Relaxed structures: amorphous Fe79B14P7

A learned potential made each cell by melting and quenching, and DFT then relaxed it at 0 K.

A cell of the glass, with its volume free (B15Fe82P7), relaxed in r2SCAN:
104
Lattice="10.4467 0 0 0 10.4467 0 0 0 10.4467" pbc="T T T"
Fe 3.748 1.237 0.029
B 7.106 3.064 0.041
Fe 8.69 7.116 0.007
Fe 8.981 4.463 0.07
B 7.164 5.765 0.153
Fe 0.83 8.345 0.197
Fe 7.202 9.179 0.5
Fe 1.388 1.766 0.734
B 2.819 3.129 0.683
Fe 4.928 3.335 0.857
Fe 6.353 1.413 1.007
Fe 5.019 5.783 1.043
Fe 0.457 6.077 1.005
Fe 10.213 0.105 1.135
Fe 4.801 8.4 1.217
Fe 2.503 10.141 1.403
Fe 8.929 2.363 1.549
Fe 2.457 7.34 1.727
Fe 7.15 4.239 1.816
Fe 2.872 4.854 1.795
Fe 7.022 7.012 1.817
P 8.051 0.248 1.927
Fe 0.669 3.69 1.89
Fe 9.213 8.241 2.001
Fe 4.895 0.051 2.341
B 5.214 2.139 2.46
Fe 3.099 2.244 2.587
Fe 9.485 5.214 2.828
B 3.416 8.843 2.816
Fe 0.919 9.247 2.822
B 0.446 7.136 2.921
B 1.369 5.668 3.007
Fe 4.318 6.801 3.139
Fe 0.914 1.369 3.191
B 6.208 5.69 3.168
Fe 7.069 9.035 3.211
Fe 4.944 4.045 3.272
Fe 7.064 1.882 3.391
Fe 9.398 2.913 3.832
Fe 9.199 0.406 3.922
B 6.107 7.342 3.947
Fe 2.884 0.017 3.994
Fe 1.33 3.721 4.141
Fe 8.042 6.537 4.108
Fe 4.76 1.502 4.308
Fe 2.195 7.796 4.283
Fe 9.697 8.226 4.328
Fe 7.328 4.152 4.407
Fe 4.841 9.045 4.354
Fe 3.025 5.45 4.641
Fe 0.471 6.007 4.932
B 8.16 9.378 4.872
Fe 0.822 10.201 5.107
B 6.268 2.557 5.214
Fe 5.623 5.648 5.171
Fe 6.622 0.164 5.274
Fe 4.262 3.544 5.506
B 4.333 0.106 5.807
Fe 2.708 1.645 5.83
Fe 9.44 4.306 5.839
Fe 4.207 7.316 5.817
Fe 6.985 8.031 5.787
Fe 0.186 2.01 5.886
Fe 8.184 2.028 6.044
P 0.703 8.201 5.985
P 7.683 5.755 6.217
Fe 1.843 4.015 6.395
Fe 2.821 9.231 6.431
Fe 9.171 9.783 6.541
Fe 5.451 1.597 6.812
Fe 9.51 6.965 6.758
Fe 6.455 3.924 6.892
B 0.38 5.374 7.048
Fe 1.988 6.668 6.962
Fe 5.292 9.241 7.2
P 1.336 0.375 7.261
Fe 3.902 5.235 7.335
Fe 5.936 6.485 7.526
P 3.897 2.933 7.676
Fe 7.345 0.314 7.874
Fe 3.604 0.539 8.068
Fe 9.781 1.089 8.115
Fe 10.21 3.737 8.073
P 3.946 7.528 8.112
Fe 7.501 8.34 8.216
Fe 0.755 8.586 8.206
B 1.748 4.926 8.279
Fe 1.759 2.354 8.425
Fe 7.934 2.971 8.446
Fe 8.15 5.726 8.504
B 9.38 7.641 8.62
Fe 0.197 6.139 9.027
Fe 5.718 2.168 9.118
Fe 6.026 4.625 9.356
Fe 1.357 0.088 9.546
Fe 3.589 4.202 9.528
Fe 9.265 9.472 9.512
Fe 5.575 10.158 9.558
Fe 5.927 7.347 9.736
Fe 2.564 6.461 9.773
Fe 3.322 8.981 9.782
Fe 8.128 1.113 10.015
P 10.129 2.389 9.957
Fe 1.261 4.155 10.105

A cell of the glass, with its volume free (B13Fe77P7), relaxed in r2SCAN:
97
Lattice="10.2168 0 0 0 10.2168 0 0 0 10.2168" pbc="T T T"
Fe 7.616 7.106 0.1
Fe 1.73 8.532 0.214
B 6.207 9.523 0.294
Fe 6.061 5.029 0.515
Fe 2.009 5.936 0.54
Fe 4.117 9.51 0.631
B 5.267 3.206 0.736
Fe 1.508 3.358 0.657
Fe 1.843 0.803 0.782
Fe 7.679 3 0.864
B 9.624 3.818 0.96
Fe 8.217 9.571 1.034
Fe 5.85 1.281 1.147
Fe 9.712 1.644 1.228
B 3.388 7.586 1.154
Fe 5.541 7.712 1.297
B 0.182 9.79 1.292
Fe 10.009 7.617 1.404
Fe 8.302 5.374 1.635
Fe 4.046 5.697 1.857
Fe 3.604 3.099 2.114
Fe 0.544 5.059 2.294
Fe 3.653 0.722 2.574
Fe 6.258 3.673 2.562
P 6.182 5.994 2.566
Fe 2.061 7 2.743
Fe 7.956 7.523 2.749
Fe 1.639 9.343 2.737
Fe 6.23 9.699 2.692
Fe 7.668 1.532 2.881
Fe 1.126 1.448 3.088
Fe 8.95 3.586 3.086
Fe 3.965 8.487 3.116
Fe 9.26 9.927 3.108
P 2.678 4.778 3.505
B 9.307 5.805 3.644
Fe 5.403 1.865 3.817
Fe 10.21 7.768 3.796
Fe 1.022 3.511 4.252
Fe 4.993 4.654 4.305
Fe 7.389 5.296 4.271
Fe 5.995 7.54 4.265
B 2.414 0.326 4.407
Fe 3.589 6.551 4.602
P 7.86 8.839 4.586
Fe 3.155 2.3 4.684
Fe 9.41 1.956 4.833
Fe 1.066 5.886 4.929
Fe 4.527 10.123 4.868
Fe 7.073 3.109 5.055
Fe 2.421 8.562 5.128
Fe 0.433 9.98 5.113
Fe 7.411 0.675 5.169
B 1.235 1.622 5.248
B 4.473 8.213 5.427
B 4.828 3.063 5.525
Fe 9.359 4.438 5.536
Fe 8.616 6.926 5.452
Fe 3.038 4.543 5.935
P 0.509 7.855 5.986
Fe 5.325 1.401 6.513
Fe 6.277 8.885 6.519
Fe 2.546 0.68 6.598
Fe 4.93 6.58 6.623
Fe 0.975 3.141 6.708
Fe 7.636 5.194 6.924
Fe 8.964 9.021 6.91
Fe 5.517 4.138 7.006
Fe 2.366 6.703 6.993
Fe 10.004 1.018 7.164
Fe 8.306 2.809 7.161
Fe 3.918 8.944 7.308
P 7.35 0.709 7.406
Fe 10.051 6.33 7.462
Fe 3.579 2.865 7.606
B 9.637 4.377 7.755
B 3.807 5.176 7.826
P 7.621 7.235 7.871
Fe 1.336 8.818 7.878
Fe 1.726 4.739 8.459
Fe 5.813 5.778 8.65
Fe 5.365 0.374 8.773
Fe 1.691 1.904 8.754
Fe 7.629 9.297 8.905
Fe 5.971 2.817 8.996
B 1.296 6.889 8.952
Fe 5.57 8.122 8.953
P 2.902 10.196 8.986
Fe 9.866 2.943 9.199
Fe 7.925 4.44 9.197
Fe 3.508 6.891 9.187
Fe 9.627 7.935 9.216
Fe 7.962 1.383 9.441
Fe 10.103 0.082 9.492
Fe 3.821 4.293 9.772
Fe 10.017 5.467 9.911
Fe 3.829 1.871 10.141

A cell of the glass, with its volume free (B15Fe81P7), relaxed in r2SCAN:
103
Lattice="10.3979 0 0 0 10.3979 0 0 0 10.3979" pbc="T T T"
P 2.019 1.943 0.217
Fe 9.081 3.757 0.296
Fe 5.254 3.579 0.53
Fe 8.547 7.749 0.538
Fe 4.897 6.054 0.612
Fe 5.999 1.111 0.757
Fe 0.719 8.708 0.758
B 7.151 3.373 1.089
Fe 7.389 5.555 1.076
B 6.457 7.426 1.12
B 4.574 9.99 1.076
Fe 2.499 6.453 1.155
Fe 8.497 1.773 1.364
Fe 9.999 5.647 1.635
Fe 2.463 10.36 1.562
Fe 1.609 3.942 1.667
B 3.739 4.681 1.753
Fe 3.696 2.466 1.981
Fe 4.597 8.2 2.003
Fe 9.396 9.98 2.032
Fe 0.664 1.67 2.076
Fe 6.831 9.429 2.065
B 9.899 3.303 2.15
Fe 6.419 2.186 2.764
Fe 5.645 4.454 2.81
Fe 2.282 8.319 2.766
B 7.795 0.633 2.928
Fe 8.201 4.122 2.884
Fe 7.767 7.201 2.854
Fe 10.265 7.858 2.904
Fe 4.452 0.189 3.061
Fe 4.257 6.375 3.405
Fe 1.558 6.086 3.466
Fe 9.119 1.927 3.709
Fe 3.07 4.245 3.727
Fe 2.295 1.642 3.805
P 9.523 5.749 3.838
Fe 0.48 3.736 3.935
B 2.544 9.971 4.041
Fe 0.424 10.089 3.954
Fe 5.823 8.43 4.076
Fe 8.332 9.517 4.309
Fe 6.463 0.596 4.551
Fe 4.646 2.545 4.564
Fe 7.002 5.73 4.771
Fe 3.645 8.388 4.825
Fe 6.948 3.202 4.914
P 4.932 4.834 5.138
Fe 9.388 7.501 5.194
P 0.455 1.611 5.339
Fe 1.307 8.072 5.31
Fe 4.017 0.448 5.409
Fe 8.879 4.423 5.583
Fe 0.744 5.582 5.709
P 7.263 7.78 5.671
Fe 2.479 3.131 5.778
Fe 3.084 6.165 5.836
Fe 8.621 1.705 6
Fe 1.814 10.341 6.162
Fe 5.656 9.412 6.276
B 7.54 10.354 6.385
Fe 9.791 9.654 6.469
Fe 5.373 6.709 6.627
Fe 6.2 1.667 6.757
B 4.128 2.213 6.75
Fe 0.358 3.354 6.752
Fe 6.327 4.208 7.112
B 1.758 7.01 7.169
Fe 3.85 4.401 7.328
Fe 7.909 6.016 7.282
Fe 3.161 8.526 7.295
B 9.82 5.105 7.365
Fe 10.077 7.156 7.413
B 1.104 8.7 7.451
Fe 7.568 8.665 7.697
Fe 3.989 0.382 7.801
Fe 0.26 1.258 7.881
Fe 8.713 3.393 7.972
Fe 1.539 5.064 7.959
Fe 8.441 0.659 8.124
Fe 2.504 2.335 8.179
P 5.189 8.441 8.305
Fe 6.153 0.202 8.637
Fe 5.02 2.67 8.688
Fe 3.704 6.525 8.652
B 8.564 7.464 8.874
Fe 9.948 9.053 8.95
Fe 1.866 10.054 8.97
B 5 4.86 9.078
Fe 1.451 7.396 9.228
Fe 9.338 5.667 9.348
Fe 6.577 6.795 9.332
Fe 0.606 3.168 9.41
Fe 6.976 4.503 9.438
B 9.255 1.992 9.509
Fe 7.228 2.209 9.545
Fe 3.129 4.228 10.008
Fe 3.928 1.01 10.098
P 0.988 5.317 10.23
Fe 3.346 8.601 10.257
Fe 5.916 8.963 10.322
Fe 8.075 10.135 10.295
Fe 0.074 0.605 10.365

A cell of the glass, with its volume free (B13Fe77P7), relaxed in r2SCAN:
97
Lattice="10.2261 0 0 0 10.2261 0 0 0 10.2261" pbc="T T T"
Fe 0.313 3.379 0.113
Fe 5.614 3.737 0.23
Fe 3.149 3.515 0.302
Fe 8.076 7.134 0.303
Fe 4.345 9.177 0.339
Fe 7.929 4.416 0.434
Fe 3.918 6.037 0.517
P 5.81 7.576 0.514
Fe 5.148 1.335 0.567
P 10.004 5.467 0.814
Fe 6.728 9.725 0.769
B 9.807 1.545 1.023
Fe 7.629 2.075 0.971
Fe 0.812 10 1.3
B 3.161 0.275 1.523
Fe 6.208 5.699 1.746
Fe 1.692 2.033 1.772
Fe 2.583 8.428 1.83
P 9.169 8.44 1.827
Fe 1.598 4.547 1.886
Fe 0.668 7.008 2.201
Fe 8.611 0.284 2.251
Fe 9.41 3.3 2.359
Fe 4.044 4.352 2.38
Fe 8.453 5.776 2.489
Fe 4.154 1.965 2.62
Fe 4.747 7.378 2.608
P 6.45 0.976 2.7
P 2.8 6.215 2.679
Fe 6.988 8.206 2.689
Fe 6.404 3.608 2.874
Fe 4.672 9.77 2.981
Fe 2.398 0.09 3.407
B 1.117 3.265 3.383
Fe 0.152 1.292 3.492
Fe 0.393 9.077 3.599
Fe 0.252 5.258 3.906
Fe 8.034 2.069 4.002
Fe 8.925 7.502 4.149
B 4.445 3.441 4.236
Fe 6.801 6.313 4.299
Fe 2.911 7.657 4.366
Fe 2.669 2.19 4.517
Fe 4.586 5.557 4.503
Fe 8.351 4.464 4.576
Fe 2.408 4.568 4.648
Fe 5.495 1.652 4.812
Fe 7.922 9.927 4.769
Fe 5.236 8.096 4.962
Fe 0.074 3.083 5.109
B 1.855 9.152 5.051
Fe 3.841 10.027 5.442
B 9.368 1.174 5.46
Fe 6.232 3.904 5.456
P 1.166 6.765 5.509
Fe 1.114 0.614 5.677
Fe 10.079 8.724 6.032
B 7.362 5.484 6.174
B 1.854 2.822 6.291
Fe 9.292 6.379 6.268
Fe 7.36 7.997 6.29
Fe 7.782 2.079 6.418
Fe 3.928 3.524 6.415
Fe 6.182 10.195 6.525
Fe 3.23 6.284 6.599
B 4.422 1.321 6.715
Fe 1.08 4.772 6.804
B 5.821 2.28 6.879
Fe 5.594 6.283 6.909
Fe 2.583 8.714 6.94
Fe 8.836 4.156 6.952
B 4.973 8.419 6.999
Fe 8.584 0.037 7.348
Fe 0.117 2.109 7.266
Fe 2.528 1.017 7.482
B 7.656 6.191 7.723
Fe 1.022 7.152 7.864
Fe 6.595 3.98 7.964
P 0.503 9.51 8.111
Fe 8.867 7.943 8.268
Fe 4.484 10.049 8.32
Fe 2.143 3.191 8.383
B 0.147 3.847 8.385
Fe 4.547 2.408 8.588
Fe 4.118 4.856 8.564
Fe 6.559 8.638 8.624
Fe 4.069 7.444 8.685
Fe 6.713 1.166 8.804
Fe 9.372 5.565 8.854
Fe 8.65 2.543 8.999
Fe 6.264 5.933 9.329
Fe 0.609 1.124 9.412
Fe 1.706 5.428 9.377
Fe 2.282 9.04 9.485
Fe 8.829 10.063 9.912
Fe 2.881 1.162 9.967
Fe 0.268 7.794 10.147
